Relaxed structures: Na(110) on TiN(110) (rock salt structure)

The metal film is strained to fit the substrate, and the learned potential PET-MAD placed it. DFT then relaxed the substrate's upper half and the film's two nearest planes, with the rest of the film rigid.

The strained film alone (24 Na atoms), relaxed in r2SCAN+rVV10:
24
Lattice="5.9753 4.2251 0 -5.9753 8.4503 0 0 0 29.7143" pbc="T T F"
Na 4.783 3.614 14.943
Na 1.14 9.061 14.929
Na 1.84 1.392 15.009
Na -1.905 7.064 14.972
Na -1.508 3.238 15.133
Na 1.407 5.194 15.125
Na -4.526 7.373 17.82
Na -1.516 9.492 17.815
Na 0.495 2.473 18.037
Na 3.487 4.599 17.996
Na -0.656 5.892 18.019
Na 2.328 7.995 18.003
Na 2.421 1.734 20.887
Na -1.563 3.143 20.887
Na 5.408 3.847 20.887
Na 1.425 5.255 20.887
Na -2.559 6.664 20.887
Na 0.429 8.776 20.887
Na 0.429 2.439 23.863
Na 3.417 4.551 23.863
Na -0.567 5.959 23.863
Na -4.55 7.368 23.863
Na 2.421 8.072 23.863
Na -1.563 9.48 23.863

The substrate's slab alone (36 N and 36 Ti atoms), relaxed in r2SCAN+rVV10:
72
Lattice="5.9753 4.2251 0 -5.9753 8.4503 0 0 0 29.7143" pbc="T T F"
N -1.494 4.226 5.5
N 1.493 4.226 5.5
N 4.481 4.226 5.5
N -4.482 8.451 5.5
N -1.494 8.451 5.5
N 1.494 8.451 5.5
Ti -1.494 2.112 5.639
Ti 1.494 2.112 5.639
Ti -4.482 6.337 5.639
Ti -1.494 6.337 5.639
Ti 1.494 6.337 5.639
Ti -1.494 10.562 5.639
N 0 2.112 6.949
N 2.987 2.112 6.949
Ti -0.001 4.225 6.86
Ti 2.987 4.225 6.86
Ti 5.974 4.225 6.86
N -2.988 6.338 6.949
N 0 6.338 6.949
N 2.987 6.338 6.949
Ti -2.989 8.45 6.86
Ti -0.001 8.45 6.86
Ti 2.987 8.45 6.86
N 0 10.563 6.949
Ti -1.494 2.113 8.447
Ti 1.494 2.113 8.447
N -1.494 4.225 8.447
N 1.494 4.225 8.447
N 4.481 4.225 8.447
Ti -4.481 6.338 8.447
Ti -1.494 6.338 8.447
Ti 1.494 6.338 8.447
N -4.481 8.45 8.447
N -1.494 8.45 8.447
N 1.494 8.45 8.447
Ti -1.494 10.563 8.447
N 0 2.112 9.946
N 2.988 2.112 9.946
N -2.988 6.338 9.946
N 0 6.338 9.946
N 2.988 6.338 9.946
N 0 10.563 9.946
Ti 0 0 9.973
Ti -2.987 4.225 9.973
Ti 0 4.225 9.973
Ti 2.988 4.225 9.973
Ti -2.987 8.45 9.973
Ti 0 8.45 9.973
Ti -1.494 2.112 11.542
Ti 1.494 2.112 11.542
N -1.494 4.225 11.46
N 1.494 4.225 11.46
N 4.481 4.225 11.46
Ti -4.482 6.337 11.542
Ti -1.494 6.337 11.542
Ti 1.494 6.337 11.542
N -4.482 8.45 11.46
N -1.494 8.45 11.46
N 1.493 8.45 11.46
Ti -1.494 10.562 11.542
Ti 0 -0.001 12.769
Ti -2.988 4.224 12.769
Ti 0 4.224 12.769
Ti 2.987 4.224 12.769
Ti -2.988 8.45 12.769
Ti 0 8.45 12.769
N 0 2.112 12.901
N 2.988 2.112 12.901
N -2.988 6.337 12.901
N 0 6.337 12.901
N 2.988 6.337 12.901
N 0 10.563 12.901

The strained film alone (24 Na atoms), relaxed in r2SCAN+rVV10:
24
Lattice="5.9753 4.2251 0 -5.9753 8.4503 0 0 0 29.7143" pbc="T T F"
Na 2.314 1.75 15.142
Na -1.669 3.159 15.142
Na 5.302 3.863 15.142
Na 1.319 5.271 15.142
Na -2.665 6.68 15.142
Na 0.323 8.792 15.142
Na 0.323 2.455 18.119
Na 3.31 4.567 18.119
Na -0.673 5.976 18.119
Na -4.657 7.384 18.119
Na 2.314 8.088 18.119
Na -1.669 9.497 18.119
Na 2.314 1.75 21.095
Na -1.669 3.159 21.095
Na 5.302 3.863 21.095
Na 1.319 5.271 21.095
Na -2.665 6.68 21.095
Na 0.323 8.792 21.095
Na 0.323 2.455 24.071
Na 3.31 4.567 24.071
Na -0.673 5.976 24.071
Na -4.657 7.384 24.071
Na 2.314 8.088 24.071
Na -1.669 9.497 24.071
